Relaxed surfaces of SrWO4 (I41/a)

Miller indices refer to the conventional cell with roughly a = 5.5 Å, c = 11.9 Å. A slab's termination, or an adsorbate's site, needn't be the most stable one. Unless it was free, the lattice is the bulk crystal's, which may come from another functional.

A (112) slab (32 O, 8 Sr and 8 W atoms), relaxed in r2SCAN:
48
Lattice="7.0954 0 0 0 7.6813 0 0 0 28.5848" pbc="T T F"
O 3.651 0.751 7.763
O 6.882 0.426 8.637
O 1.969 6.253 8.861
O 6.412 5.194 9.095
W 3.857 1.025 9.444
W 0.348 6.642 9.446
Sr 0.203 2.771 9.52
O 4.856 2.534 9.589
Sr 3.94 4.94 9.565
O 2.246 1.453 10.132
O 4.525 7.228 10.266
O 1.731 4.352 10.927
O 0.369 6.99 11.217
O 4.711 4.353 11.866
O 6.915 2.496 11.994
O 4.288 1.465 12.43
Sr 1.784 0.941 12.645
W 5.319 2.892 12.696
W 1.755 4.782 12.663
Sr 5.336 6.749 12.67
O 2.79 6.223 12.87
O 0.144 5.12 13.364
O 2.406 3.364 13.53
O 6.75 0.62 14.136
O 5.362 3.221 14.449
O 2.61 0.476 15.055
O 4.872 6.402 15.221
O 2.227 5.299 15.715
W 6.793 0.948 15.889
Sr 3.233 2.9 15.94
Sr 6.776 4.773 15.915
W 3.262 6.74 15.922
O 0.728 2.376 16.155
O 5.197 1.345 16.591
O 0.305 7.169 16.719
O 4.648 4.532 17.368
O 3.285 7.17 17.658
O 0.491 4.294 18.319
O 2.77 2.387 18.453
O 0.16 1.306 18.996
Sr 1.076 6.582 19.019
Sr 4.813 1.07 19.065
W 1.16 2.816 19.141
W 4.668 4.88 19.138
O 5.7 6.328 19.49
O 3.048 5.269 19.723
O 5.23 3.415 19.948
O 1.365 3.089 20.822

A (101) slab (24 O, 6 Sr and 6 W atoms), relaxed in r2SCAN:
36
Lattice="5.4315 0 0 -2.7158 6.5551 0 0 0 28.9945" pbc="T T F"
O 2.429 3.21 7.678
Sr 4.02 1.304 7.97
O 0.746 5.502 8.069
O -2.045 6.542 8.603
W 1.363 4.031 8.833
O -0.036 2.942 9.147
O 2.648 1.466 9.968
W 1.359 0.243 10.205
O 2.184 4.404 10.389
O -0.579 5.357 10.925
O 0.038 0.82 11.268
Sr 4.077 2.983 11.425
Sr 1.362 5.656 12.615
O 2.613 1.228 12.778
O 0.596 3.254 13.129
O 3.304 4.18 13.54
W 1.349 1.82 13.886
O 0.067 0.612 14.17
O -0.067 5.747 14.824
W -1.349 4.539 15.108
O 2.128 2.179 15.454
O -0.596 3.105 15.865
O 2.818 5.131 16.216
Sr 4.069 0.703 16.379
Sr 1.355 3.377 17.569
O -0.038 5.539 17.726
O 0.579 1.003 18.07
O 3.248 1.955 18.605
W -1.359 6.116 18.789
O 2.783 4.894 19.026
O 0.036 3.417 19.847
W 4.069 2.329 20.161
O -0.671 6.372 20.392
O 4.686 0.857 20.926
Sr 1.412 5.055 21.025
O 3.002 3.149 21.316

A (114) slab (40 O, 10 Sr and 10 W atoms), relaxed in r2SCAN:
60
Lattice="7.6813 0 0 3.8407 9.7261 0 0 0 29.3311" pbc="T T F"
O 7.651 4.785 7.826
W 6.951 4.632 9.404
Sr 2.89 4.772 9.453
O 5.33 5.494 9.57
O 7.327 7.727 9.564
O 6.701 2.908 9.668
O 10.27 7.24 9.882
O 3.015 2.362 10.079
O 5.18 0.046 10.53
O 8.319 5.129 10.494
Sr 4.993 7.835 10.508
W 8.766 8.033 10.542
O 2.334 -0.001 11.688
W 2.786 1.734 11.709
Sr 6.589 1.665 11.786
O 3.396 4.73 11.894
O 8.374 7.524 12.228
O 1.345 2.579 12.341
O 6.229 4.136 12.344
O 11.019 8.874 12.367
O 4.25 1.981 12.728
O 5.237 6.757 12.752
W 4.815 5.027 12.937
Sr 8.644 5.036 12.933
W 10.615 8.347 14.024
Sr 6.769 8.417 14.024
O 2.618 6.588 14.138
O 7.148 1.676 14.306
O 4.466 4.457 14.595
O 9.168 9.244 14.574
O 7.056 5.896 14.736
O 2.354 1.108 14.757
O 4.374 8.676 15.025
O 8.904 3.765 15.193
Sr 4.753 1.935 15.307
W 0.907 2.005 15.307
Sr 2.878 5.316 16.398
W 6.707 5.325 16.394
O 6.285 3.595 16.579
O 7.272 8.372 16.603
O 8.184 1.479 16.964
O 5.293 6.216 16.987
O 10.177 7.774 16.99
O 3.148 2.829 17.103
O 8.126 5.622 17.437
Sr 4.933 8.687 17.545
O 5.347 0.627 17.644
W 8.736 8.619 17.622
O 2.501 0.58 18.801
W 2.756 2.319 18.789
Sr 6.529 2.518 18.823
O 3.203 5.224 18.837
O 8.507 7.991 19.253
O 1.252 3.113 19.449
O 4.821 7.445 19.663
O 4.195 2.625 19.767
O 6.192 4.858 19.761
Sr 8.632 5.581 19.878
W 4.571 5.72 19.927
O 3.871 5.568 21.505
